Relaxed crystal structures

Sr2LaScO5 (P4/mmm), relaxed in r2SCAN:
{"group": "P4/mmm", "cell": {"a": 3.93, "c": 18.24}, "sites": [["Sr", "1a", 0, 0, 0], ["Sr", "1b", 0, 0, 0.5], ["Sr", "2h", 0.5, 0.5, 0.1359], ["La", "2g", 0, 0, 0.2838], ["Sc", "2h", 0.5, 0.5, 0.3872], ["O", "1c", 0.5, 0.5, 0], ["O", "1d", 0.5, 0.5, 0.5], ["O", "2g", 0, 0, 0.1413], ["O", "2h", 0.5, 0.5, 0.2627], ["O", "4i", 0, 0.5, 0.3729]]}

Sr2LaScO5 (P21/c), relaxed in r2SCAN:
{"group": "P2_1/c", "cell": {"a": 7.129, "b": 7.105, "c": 11.605, "beta": 89.67}, "sites": [["La", "4e", 0.926, 0.4607, 0.7461], ["Sr", "4e", 0.5727, 0.052, 0.7442], ["Sr", "4e", 0.7364, 0.7637, -0.0187], ["Sc", "4e", 0.7585, 0.245, 0.4999], ["O", "4e", 0.7774, 0.7587, 0.6943], ["O", "4e", 0.8428, 0.4328, 0.3874], ["O", "4e", 0.6647, 0.0515, 0.3939], ["O", "4e", 0.5816, 0.3529, 0.6117], ["O", "4e", 0.9504, 0.1715, 0.6133]]}

Sr2LaScO5 (Ccce), no spin, relaxed in r2SCAN:
{"group": "Ccce", "origin": 1, "cell": {"a": 10.272, "b": 9.807, "c": 11.624}, "sites": [["La", "8e", 0.1953, 0, 0], ["Sr", "8f", 0, 0.6876, 0], ["Sr", "8h", 0.25, 0.25, 0.2324], ["Sc", "8g", 0, 0, 0.7493], ["O", "8h", 0.25, 0.25, 0.9476], ["O", "16i", 0.1415, 0.0424, 0.6402], ["O", "16i", 0.9439, 0.1361, 0.8616]]}

Sr2LaScO5 (C2), relaxed in r2SCAN:
{"group": "C2", "cell": {"a": 13.169, "b": 4.009, "c": 11.886, "beta": 117.37}, "sites": [["Sc", "4c", 0.8807, 0, 0.8137], ["Sr", "4c", 0.1044, 0.5059, 0.9482], ["Sr", "4c", 0.8893, 0.4739, 0.5995], ["La", "4c", 0.6601, 0.5132, 0.7015], ["O", "2a", 0, 0.0048, 0], ["O", "2b", 0, 0.1568, 0.5], ["O", "4c", 0.8764, 0.5002, 0.8133], ["O", "4c", 0.7493, 0.0209, 0.6199], ["O", "4c", 0.0148, -0.0149, 0.7606], ["O", "4c", 0.7351, -0.0138, 0.8544]]}

Sr2LaScO5 (P21212), relaxed in r2SCAN:
{"group": "P2_12_12", "cell": {"a": 11.868, "b": 11.718, "c": 4.009}, "sites": [["Sc", "4c", 0.1293, 0.1165, 0.2385], ["Sr", "4c", 0.8981, 0.1052, 0.7503], ["La", "4c", 0.1193, 0.3378, 0.7273], ["Sr", "4c", 0.3481, 0.1113, 0.7296], ["O", "2a", 0, 0, 0.2449], ["O", "2b", 0, 0.5, 0.6215], ["O", "4c", 0.1244, 0.1225, 0.7391], ["O", "4c", 0.2584, 0.2441, 0.2655], ["O", "4c", 0.0136, 0.2653, 0.2229], ["O", "4c", 0.2461, 0.9804, 0.227]]}

Sr2LaScO5 (Pm), relaxed in r2SCAN:
{"group": "Pm", "cell": {"a": 5.643, "b": 36.077, "c": 5.57, "beta": 89.93}, "sites": [["La", "1a", 0.96, 0, 0.01], ["La", "1a", 0.4602, 0, 0.4841], ["O", "1a", 0.5274, 0, 0.9036], ["O", "1a", 0.0266, 0, 0.5906], ["Sc", "2c", 0.0007, 0.0572, 0.4981], ["Sc", "2c", 0.4998, 0.0572, -0.0042], ["O", "2c", 0.2983, 0.0691, 0.6988], ["O", "2c", 0.7977, 0.0694, 0.7951], ["O", "2c", 0.2027, 0.0454, 0.1991], ["O", "2c", 0.7028, 0.0456, 0.2947], ["La", "2c", 0.0396, 0.1147, 0.9861], ["La", "2c", 0.541, 0.1149, 0.5068], ["O", "2c", 0.4721, 0.1143, 0.0864], ["O", "2c", 0.9782, 0.1142, 0.409], ["Sc", "2c", 0.0018, 0.1715, 0.4897], ["Sc", "2c", 0.4989, 0.1716, 0.0038], ["O", "2c", 0.2999, 0.1615, 0.6977], ["O", "2c", 0.8016, 0.1625, 0.7972], ["O", "2c", 0.1928, 0.1813, 0.1872], ["O", "2c", 0.7026, 0.179, 0.2963], ["La", "2c", 0.9573, 0.2243, -0.0152], ["Sr", "2c", 0.4683, 0.2248, 0.5043], ["O", "2c", 0.5339, 0.2309, 0.9479], ["O", "2c", 0.0128, 0.2306, 0.5672], ["Sr", "2c", -0.0404, 0.2958, 0.4871], ["Sr", "2c", 0.4621, 0.2958, 1.0126], ["O", "2c", 1.0015, 0.2932, 0.0275], ["O", "2c", 0.5062, 0.296, 0.4657], ["Sr", "2c", -0.0391, 0.3634, -0.0163], ["Sr", "2c", 0.4622, 0.3636, 0.515], ["O", "2c", 0.0067, 0.3638, 0.5279], ["O", "2c", 0.5089, 0.3639, -0.0268], ["Sr", "2c", -0.0385, 0.4318, 0.4833], ["Sr", "2c", 0.4621, 0.4318, 0.016], ["O", "2c", 0.0051, 0.4315, 0.0234], ["O", "2c", 0.5067, 0.4319, 0.4736], ["Sr", "1b", -0.0383, 0.5, -0.0172], ["Sr", "1b", 0.4619, 0.5, 0.5161], ["O", "1b", 0.0065, 0.5, 0.5243], ["O", "1b", 0.5067, 0.5, -0.0252]]}

Sr2LaScO5 (P-421m), relaxed in r2SCAN:
{"group": "P-42_1m", "cell": {"a": 11.766, "c": 3.996}, "sites": [["Sc", "4e", 0.124, 0.624, 0.7364], ["La", "4e", 0.392, 0.892, 0.7385], ["Sr", "8f", 0.111, 0.8431, 0.23], ["O", "2c", 0, 0.5, 0.7399], ["O", "2a", 0, 0, 0], ["O", "4e", 0.1157, 0.6157, 0.235], ["O", "4e", 0.2511, 0.7511, 0.7607], ["O", "8f", 0.9828, 0.7391, 0.7107]]}

Sr2LaScO5 (C2/m), relaxed in r2SCAN:
{"group": "C2/m", "cell": {"a": 17.801, "b": 3.982, "c": 11.899, "beta": 93.05}, "sites": [["Sr", "4i", 0.3327, 0, 0.0485], ["Sr", "4i", 0.3557, 0, 0.4895], ["Sr", "4i", 0.486, 0, 0.2738], ["La", "2a", 0, 0, 0], ["La", "4i", 0.1774, 0, 0.2435], ["Sc", "2c", 0, 0, 0.5], ["Sc", "4i", 0.174, 0, 0.7405], ["O", "2d", 0, 0.5, 0.5], ["O", "4i", 0.0761, 0, 0.3572], ["O", "4i", 0.0867, 0, 0.8584], ["O", "4i", 0.0942, 0, 0.6098], ["O", "4i", 0.2518, 0, 0.8836], ["O", "4i", 0.2798, 0, 0.6514], ["O", "4i", 0.3178, 0, 0.268], ["O", "4i", 0.4337, 0, 0.9015]]}

Sr2LaScO5 (P212121), relaxed in r2SCAN:
{"group": "P2_12_12_1", "cell": {"a": 11.798, "b": 11.8, "c": 8.056}, "sites": [["Sc", "4a", 0.3765, 0.1196, 0.1181], ["Sc", "4a", 0.3679, 0.1263, 0.6176], ["Sr", "4a", 0.1453, 0.1029, 0.364], ["Sr", "4a", 0.1467, 0.1021, 0.8922], ["La", "4a", 0.3688, 0.3411, 0.3601], ["Sr", "4a", 0.363, 0.3447, 0.8625], ["Sr", "4a", 0.5943, 0.1142, 0.3705], ["La", "4a", 0.5897, 0.118, 0.8475], ["O", "4a", 0.26, -0.0091, 0.1222], ["O", "4a", 0.2476, 0.485, 0.2536], ["O", "4a", 0.3783, 0.1174, 0.3679], ["O", "4a", 0.3681, 0.131, 0.869], ["O", "4a", 0.4936, 0.2606, 0.1401], ["O", "4a", 0.5088, 0.243, 0.6298], ["O", "4a", 0.2365, 0.2447, 0.126], ["O", "4a", 0.2594, 0.2675, 0.5894], ["O", "4a", 0.5144, 1.0025, 0.0866], ["O", "4a", 0.4959, 0.9937, 0.6294]]}

Sr2LaScO5 (P1), relaxed in r2SCAN:
{"group": "P1", "cell": {"a": 6.896, "b": 4.002, "c": 11.819, "alpha": 89.86, "beta": 115.63, "gamma": 73.12}, "sites": [["Sc", "1a", 0.762, 0.119, 0.812], ["Sc", "1a", 0.2402, 0.8768, 0.1867], ["La", "1a", 0.2229, 0.3922, 0.9547], ["Sr", "1a", 0.7936, 0.6095, 0.0547], ["Sr", "1a", 0.7762, 0.5908, 0.5939], ["Sr", "1a", 0.2191, 0.3617, 0.3976], ["La", "1a", 0.3207, 0.8521, 0.6985], ["Sr", "1a", 0.6812, 0.1781, 0.3045], ["O", "1a", -0.0121, 0.0102, 0.998], ["O", "1a", 0.019, 0.1756, 0.5119], ["O", "1a", 0.7632, 0.6187, 0.8148], ["O", "1a", 0.2441, 0.3747, 0.1753], ["O", "1a", 0.5135, 0.2632, 0.6177], ["O", "1a", 0.5045, 0.7673, 0.3732], ["O", "1a", 0.0472, 0.9604, 0.7724], ["O", "1a", 0.9806, -0.0134, 0.2419], ["O", "1a", 0.4624, 0.2544, 0.8508], ["O", "1a", 0.4651, 0.7495, 0.0931]]}

Sr2LaScO5 (C2), relaxed in r2SCAN:
{"group": "C2", "cell": {"a": 13.44, "b": 4.006, "c": 11.765, "beta": 118.15}, "sites": [["Sc", "4c", 0.8748, 0, 0.8156], ["Sr", "4c", 0.1082, 0.5073, 0.9507], ["La", "4c", 0.8898, 0.4848, 0.6029], ["Sr", "4c", 0.6579, 0.5163, 0.6996], ["O", "2a", 0, 0.0032, 0], ["O", "2b", 0, 0.3473, 0.5], ["O", "4c", 0.8782, 0.4996, 0.8089], ["O", "4c", 0.759, 0.0178, 0.6074], ["O", "4c", -0.0006, 0.9839, 0.7417], ["O", "4c", 0.7432, 0.9926, 0.8637]]}

Sr2LaScO5 (P21), relaxed in r2SCAN:
{"group": "P2_1", "cell": {"a": 11.801, "b": 11.807, "c": 4.006, "beta": 90.17}, "sites": [["Sc", "2a", 0.8717, 0.123, 0.2354], ["Sc", "2a", 0.6288, 0.8773, 0.2335], ["Sr", "2a", 0.644, 0.1054, 0.7532], ["Sr", "2a", 0.8517, 0.8968, 0.7508], ["La", "2a", 0.8693, 0.3449, 0.7227], ["La", "2a", 0.4093, 0.8862, 0.72], ["Sr", "2a", 0.0923, 0.1158, 0.7216], ["Sr", "2a", 0.6392, 0.6603, 0.7213], ["O", "2a", 0.7488, 0.0036, 0.2432], ["O", "2a", 0.751, 0.4903, 0.503], ["O", "2a", 0.8721, 0.1302, 0.7359], ["O", "2a", 0.6236, 0.8812, 0.7337], ["O", "2a", -0.012, 0.2664, 0.2661], ["O", "2a", 0.4898, 0.76, 0.2715], ["O", "2a", 0.7421, 0.2572, 0.2144], ["O", "2a", 0.4917, 1.0032, 0.207], ["O", "2a", 1.003, 0.9977, 0.2209], ["O", "2a", 0.7545, 0.7501, 0.2165]]}

Sr2LaScO5 (C2/c), relaxed in r2SCAN:
{"group": "C2/c", "cell": {"a": 13.441, "b": 4.005, "c": 23.531, "beta": 118.14}, "sites": [["Sc", "8f", 0.8749, -0.0032, 0.4078], ["Sr", "8f", 0.1082, 0.505, 0.4753], ["La", "8f", 0.8898, 0.482, 0.3014], ["Sr", "8f", 0.658, 0.5144, 0.3499], ["O", "4a", 0, 0, 0], ["O", "4e", 0, 0.3443, 0.25], ["O", "8f", 0.8782, 0.4967, 0.4045], ["O", "8f", 0.7591, 0.0145, 0.3037], ["O", "8f", 0.9995, 0.9819, 0.3709], ["O", "8f", 0.7432, 0.9937, 0.4318]]}

Sr2LaScO5 (P21/c), relaxed in r2SCAN:
{"group": "P2_1/c", "cell": {"a": 8.055, "b": 11.824, "c": 12.411, "beta": 109.51}, "sites": [["Sr", "4e", 0.0426, 0.0989, 0.1113], ["Sr", "4e", 0.0547, 0.6373, 0.1017], ["Sr", "4e", 0.1576, 0.6204, 0.8347], ["Sr", "4e", 0.4562, 0.1498, 0.3919], ["La", "4e", 0.3329, 0.1209, 0.6652], ["La", "4e", 0.437, 0.6078, 0.3929], ["Sc", "4e", 0.1948, 0.1326, 0.8858], ["Sc", "4e", 0.3053, 0.6282, 0.6196], ["O", "4e", 0.0537, 0.6427, 0.6132], ["O", "4e", 0.1285, 0.5057, 0.2584], ["O", "4e", 0.1538, 0.2483, 0.7488], ["O", "4e", 0.2153, 0.5049, 0.012], ["O", "4e", 0.251, 0.0103, 0.0129], ["O", "4e", 0.2599, 0.7288, 0.4709], ["O", "4e", 0.3065, 0.2492, 0.0191], ["O", "4e", 0.3843, 0.5206, 0.7713], ["O", "4e", 0.3869, 0.7294, 0.2348], ["O", "4e", 0.4442, 0.1081, 0.8824]]}
